Relaxed structures from a DFT study of these cases:
- bulk polar (Pca21) Hf0.5Zr0.5O2; ordered alloy, stress-free
- bulk bcc Mo; stress-free
- a shorted capacitor of polar (Pca21) Hf0.5Zr0.5O2 (001) between Mo(110) electrodes; 8 cation planes thick, ordered alloy, bcc Mo strained to fit the film, abrupt single-domain model

They can include metastable forms, forms that only their symmetry keeps from distorting, and reference structures, such as a clean host or a free molecule. Many lattices were held, and may come from another functional. Learned potentials proposed many of the starting structures, and made any amorphous part.

A periodic stack of film and electrode (21 Hf, 6 La, 55 Mo, 93 O and 21 Zr atoms), relaxed in r2SCAN+rVV10 with its third lattice vector free:
196
Lattice="5.2453 0 0 0.0046 15.1053 0 0.1754 1.5949 32.1228" pbc="T T T"
Hf 5.131 4.997 0.043
O 0.809 1.58 0.58
O 3.418 5.984 0.633
O 3.413 11.028 0.643
O 0.784 11.62 0.731
O 3.487 0.972 0.78
O 0.844 6.589 0.81
O 1.445 3.952 1.08
O 4.036 8.583 1.129
O 1.396 9.066 1.146
O 4.078 3.6 1.196
O 4.033 13.617 1.169
O 1.391 14.108 1.171
Hf 0.192 2.563 2.417
Zr 2.778 4.996 2.441
Zr 2.799 10.041 2.426
Hf 0.183 7.68 2.467
Hf 0.19 12.684 2.45
Zr 2.818 15.004 2.488
O 1.94 1.619 3.147
O 4.576 0.936 3.229
O 4.544 5.986 3.174
O 1.922 6.665 3.213
O 4.569 11.013 3.187
O 1.947 11.718 3.183
O 3.838 3.617 3.699
O 1.192 3.967 3.658
O 3.858 8.654 3.692
O 1.226 9.037 3.704
O 3.885 13.663 3.73
O 1.234 14.055 3.728
Zr 2.479 2.609 4.974
Hf 5.088 4.956 4.961
Zr 2.477 7.655 4.994
Hf 5.093 9.999 4.98
Zr 2.475 12.681 5.011
Hf 5.105 15.022 5.01
O 3.339 0.906 5.695
O 0.72 1.607 5.722
O 3.349 5.941 5.689
O 0.707 6.644 5.702
O 3.34 10.973 5.686
O 0.71 11.688 5.717
O 4.058 3.587 6.243
O 1.413 3.983 6.225
O 4.055 8.627 6.237
O 1.406 9.021 6.238
O 4.051 13.661 6.267
O 1.41 14.056 6.266
Hf 0.191 2.627 7.515
Zr 2.813 4.962 7.514
Hf 0.183 7.651 7.504
Zr 2.803 10.005 7.518
Hf 0.19 12.699 7.529
Zr 2.811 15.045 7.536
O 1.939 1.644 8.235
O 4.566 5.965 8.249
O 1.945 6.673 8.194
O 4.576 11.003 8.226
O 1.948 11.721 8.216
O 4.572 0.94 8.251
O 3.877 3.592 8.79
O 1.234 3.992 8.785
O 3.875 8.633 8.759
O 1.231 9.02 8.757
O 3.882 13.676 8.795
O 1.236 14.068 8.799
Zr 2.488 7.633 10.031
Hf 5.108 9.993 10.026
Zr 2.475 2.616 10.07
Hf 5.093 4.944 10.055
Zr 2.48 12.692 10.06
Hf 5.101 15.035 10.063
O 0.716 6.635 10.748
O 3.345 10.976 10.714
O 3.342 0.91 10.767
O 0.717 1.609 10.809
O 3.348 5.93 10.764
O 0.719 11.683 10.777
O 4.055 3.58 11.344
O 1.406 3.979 11.339
O 4.064 8.626 11.273
O 1.421 9.004 11.261
O 4.056 13.67 11.33
O 1.414 14.059 11.329
Hf 0.19 7.65 12.547
Zr 2.807 10.001 12.541
Hf 0.2 2.626 12.622
Zr 2.826 4.949 12.607
Hf 0.204 12.714 12.585
Zr 2.812 15.048 12.611
O 1.939 1.643 13.341
O 1.934 6.657 13.266
O 4.551 11.032 13.288
O 1.932 11.704 13.306
O 4.56 0.944 13.366
O 4.562 5.975 13.357
O 3.907 8.625 13.774
O 1.263 9.044 13.754
O 3.909 3.576 13.904
O 1.265 4.01 13.902
O 3.908 13.656 13.87
O 1.262 14.088 13.873
Zr 2.46 7.656 15.085
Hf 5.076 9.987 15.062
Zr 2.416 2.66 15.206
Hf 5.043 4.933 15.189
Zr 2.432 12.686 15.155
Hf 5.032 14.977 15.168
O 1.076 1.248 16.028
O 1.113 6.284 15.985
O 3.748 6.316 16.023
O 1.111 11.317 16.012
O 3.746 11.339 15.999
O 3.705 1.259 16.056
O 1.14 8.798 16.192
O 3.808 8.859 16.24
O 3.733 3.831 16.446
O 1.093 13.795 16.378
O 3.735 13.867 16.409
O 1.103 3.765 16.459
La 5.092 7.629 17.735
La 2.444 10.03 17.684
La 2.36 15.149 17.742
La 5.005 2.397 17.755
La 2.406 5.275 17.755
La 5.043 12.435 17.764
O 2.297 7.693 18.393
O 0.182 10.047 18.732
O 0.173 14.975 19.043
Mo 2.304 7.865 20.464
Mo 1.251 13.534 20.529
Mo 0.855 1.185 20.632
Mo 3.109 2.509 20.626
Mo 4.542 9.322 20.598
Mo 1.515 10.846 20.557
Mo 3.763 14.823 20.582
Mo 0.312 3.897 20.656
Mo 5.122 6.554 20.711
Mo 3.873 12.139 20.718
Mo 2.755 5.174 20.772
Mo 0.77 8.699 22.711
Mo 3.105 10.002 22.716
Mo 0.277 11.424 22.705
Mo 2.657 12.792 22.735
Mo 5.042 14.19 22.733
Mo 2.186 15.54 22.733
Mo 4.585 1.812 22.757
Mo 1.731 3.168 22.802
Mo 4.116 4.548 22.806
Mo 1.247 5.963 22.791
Mo 3.639 7.323 22.785
Mo 4.572 9.379 24.935
Mo 1.711 10.737 24.904
Mo 4.093 12.106 24.928
Mo 1.225 13.479 24.931
Mo 3.617 14.861 24.927
Mo 0.765 16.231 24.924
Mo 3.145 2.493 24.958
Mo 0.289 3.863 24.98
Mo 2.683 5.247 24.972
Mo 5.063 6.642 24.952
Mo 2.187 8.009 24.966
Mo 4.556 1.82 27.144
Mo 1.703 3.205 27.15
Mo 1.209 5.908 27.137
Mo 3.597 7.297 27.149
Mo 2.656 12.776 27.073
Mo 5.076 14.169 27.086
Mo 2.201 15.53 27.095
Mo 4.087 4.526 27.174
Mo 0.771 8.728 27.164
Mo 3.134 10.069 27.155
Mo 0.263 11.419 27.161
Mo 3.58 14.748 29.134
Mo 0.854 16.276 29.148
Mo 5.1 6.623 29.23
Mo 2.282 7.949 29.174
Mo 4.069 12.201 29.227
Mo 2.608 5.128 29.327
Mo 1.717 10.917 29.343
Mo 3.184 2.394 29.385
Mo 5.38 3.71 29.42
Mo 4.54 9.261 29.392
Mo 1.145 13.464 29.35
O 1.511 6.588 30.599
O 4.315 5.315 30.731
O 3.573 10.772 30.722
O 0.827 9.927 30.926
O 0.889 15.05 30.864
O 3.488 15.91 30.893
Zr 2.627 9.246 32.038
Zr 2.606 14.299 32.038
Hf 5.24 16.579 32.024
Zr 2.767 4.126 32.094
Hf 5.258 11.594 32.054

A periodic stack of film and electrode (21 Hf, 6 La, 55 Mo, 93 O and 21 Zr atoms), relaxed in r2SCAN+rVV10 with its third lattice vector free:
196
Lattice="5.2453 0 0 0.0046 15.1053 0 0.5473 -1.8106 32.3139" pbc="T T T"
O 0.451 7.185 0.351
O 3.119 0.615 0.536
O 0.491 1.842 0.512
O 3.16 5.894 0.502
O 0.409 11.788 0.477
O 4.009 3.631 1.216
O 1.381 4.1 1.214
O 4.085 9.016 1.278
O 1.539 9.257 1.285
O 3.988 13.524 1.299
O 1.378 13.991 1.273
Zr 2.794 -0.112 2.443
Hf 0.189 2.69 2.388
Zr 2.824 4.992 2.4
Hf 0.214 7.799 2.389
Hf 0.191 12.711 2.472
Zr 2.832 9.932 2.686
O 1.946 1.66 3.1
O 4.629 6.043 3.062
O 1.959 6.779 3.066
O 2.011 11.743 3.058
O 4.578 0.957 3.15
O 4.603 11.013 3.264
O 3.907 3.651 3.714
O 1.272 4.028 3.715
O 3.954 8.583 3.816
O 1.264 9.053 3.812
O 3.909 13.685 3.768
O 1.257 14.048 3.777
Zr 2.498 2.623 4.924
Hf 5.123 4.973 4.923
Hf 5.104 -0.04 4.959
Zr 2.471 7.618 5.01
Zr 2.513 12.715 4.992
Hf 5.115 10.004 5.06
O 3.355 5.933 5.646
O 3.353 0.921 5.686
O 0.738 1.63 5.697
O 0.72 6.652 5.719
O 3.336 10.966 5.696
O 0.753 11.687 5.751
O 4.086 3.615 6.235
O 1.437 3.989 6.23
O 4.054 8.629 6.312
O 1.421 9.01 6.3
O 4.08 13.672 6.271
O 1.442 14.057 6.282
Zr 2.835 -0.045 7.518
Hf 0.212 2.638 7.483
Zr 2.826 4.958 7.493
Hf 0.205 7.66 7.536
Zr 2.815 10.006 7.546
Hf 0.22 12.723 7.529
O 4.609 0.939 8.229
O 1.97 1.663 8.206
O 4.583 5.975 8.236
O 1.976 6.688 8.211
O 4.586 11.026 8.27
O 1.954 11.706 8.286
O 3.894 3.607 8.772
O 1.25 4.007 8.77
O 3.891 8.656 8.826
O 1.25 9.028 8.817
O 3.901 13.681 8.801
O 1.263 14.069 8.816
Hf 5.114 -0.055 10.046
Zr 2.484 2.63 10.035
Hf 5.107 4.964 10.029
Zr 2.494 7.642 10.055
Hf 5.126 10.009 10.052
Zr 2.511 12.71 10.076
O 3.334 0.896 10.71
O 0.711 1.653 10.732
O 3.347 5.939 10.733
O 0.703 6.683 10.744
O 3.406 11.016 10.839
O 0.754 11.669 10.849
O 4.057 3.6 11.307
O 1.413 4.016 11.305
O 4.086 13.672 11.334
O 1.432 14.064 11.347
O 4.088 8.659 11.35
O 1.443 9.031 11.351
Zr 2.843 -0.011 12.575
Hf 0.214 2.652 12.557
Zr 2.834 4.966 12.576
Hf 0.217 7.652 12.576
Zr 2.841 9.991 12.593
Hf 0.229 12.715 12.595
O 4.666 0.891 13.191
O 2.01 1.728 13.168
O 4.616 5.945 13.234
O 2 6.735 13.201
O 1.975 11.711 13.302
O 4.519 11.114 13.592
O 3.912 3.577 13.841
O 1.259 4.036 13.849
O 3.956 13.693 13.846
O 3.922 8.648 13.885
O 1.277 9.052 13.906
O 1.313 14.054 13.88
Hf 5.092 -0.02 15.075
Zr 2.437 2.667 15.096
Hf 5.06 4.959 15.1
Zr 2.452 7.567 15.114
Zr 2.598 12.709 15.064
Hf 5.133 9.904 15.163
O 3.244 0.847 15.525
O 0.658 1.701 15.608
O 3.234 5.822 15.624
O 0.623 6.712 15.709
O 1.141 11.45 15.852
O 1.396 13.933 16.336
O 3.967 3.535 16.403
O 1.259 4.062 16.419
O 3.944 8.626 16.393
O 4.039 13.742 16.441
O 1.371 8.936 16.533
O 3.929 11.237 16.451
Hf 5.441 12.53 17.358
Zr 2.724 0.064 17.51
Hf 5.407 2.635 17.591
Zr 2.804 4.781 17.682
Hf 5.348 7.655 17.664
Zr 2.796 9.918 17.691
O 4.636 0.803 17.857
O 2.074 1.941 17.861
O 4.138 6.161 18.081
O 1.49 6.295 18.442
O 1.725 11.531 18.467
O 1.059 -0.905 18.829
Mo 4.854 0.618 19.924
Mo 2.169 2.235 19.985
Mo 0.768 10.258 20.085
Mo 4.421 3.46 20.189
Mo 1.516 4.862 20.158
Mo 4.083 6.228 20.195
Mo 1.392 7.623 20.161
Mo 3.759 8.953 20.164
Mo 3.115 11.742 20.167
Mo 2.57 -0.629 20.284
Mo 5.379 13.01 20.319
Mo 1.195 0.059 22.314
Mo 3.578 1.401 22.285
Mo 0.718 2.728 22.255
Mo 3.077 4.145 22.29
Mo 5.491 5.521 22.286
Mo 2.643 6.905 22.294
Mo 5.051 8.266 22.323
Mo 2.174 9.666 22.319
Mo 4.558 10.974 22.331
Mo 1.7 12.363 22.347
Mo 4.084 13.755 22.334
Mo 2.612 -0.65 24.525
Mo 4.999 0.701 24.503
Mo 2.171 2.085 24.455
Mo 4.547 3.445 24.468
Mo 1.677 4.819 24.461
Mo 4.059 6.2 24.488
Mo 1.194 7.581 24.467
Mo 3.574 8.953 24.51
Mo 0.723 10.311 24.501
Mo 3.115 11.707 24.532
Mo 5.492 13.055 24.522
Mo 5.51 5.512 26.621
Mo 4.045 -1.369 26.732
Mo 1.216 0.017 26.692
Mo 3.585 1.372 26.705
Mo 0.727 2.749 26.663
Mo 3.107 4.106 26.661
Mo 2.649 6.902 26.65
Mo 5.021 8.285 26.683
Mo 2.161 9.608 26.689
Mo 4.522 10.956 26.741
Mo 1.65 12.343 26.689
Mo 4.598 3.52 28.744
Mo 1.667 4.824 28.736
Mo 4.045 6.176 28.704
Mo 1.15 7.584 28.711
Mo 2.615 -0.808 28.839
Mo 2.219 2.053 28.838
Mo 2.984 11.55 28.833
Mo 5.458 13.105 28.844
Mo 5.128 0.788 28.902
Mo 0.656 10.38 28.903
Mo 3.448 8.725 29.137
O 4.313 -0.675 30.125
O 3.998 2.152 30.171
O 4.676 11.617 30.2
O 3.489 8.604 31.186
La 0.652 8.091 31.805
La 3.11 0.757 32.036
La 5.719 3.255 32.014
La 3.2 6.013 32.034
La 5.697 13.175 32.049
La 3.142 10.734 32.118
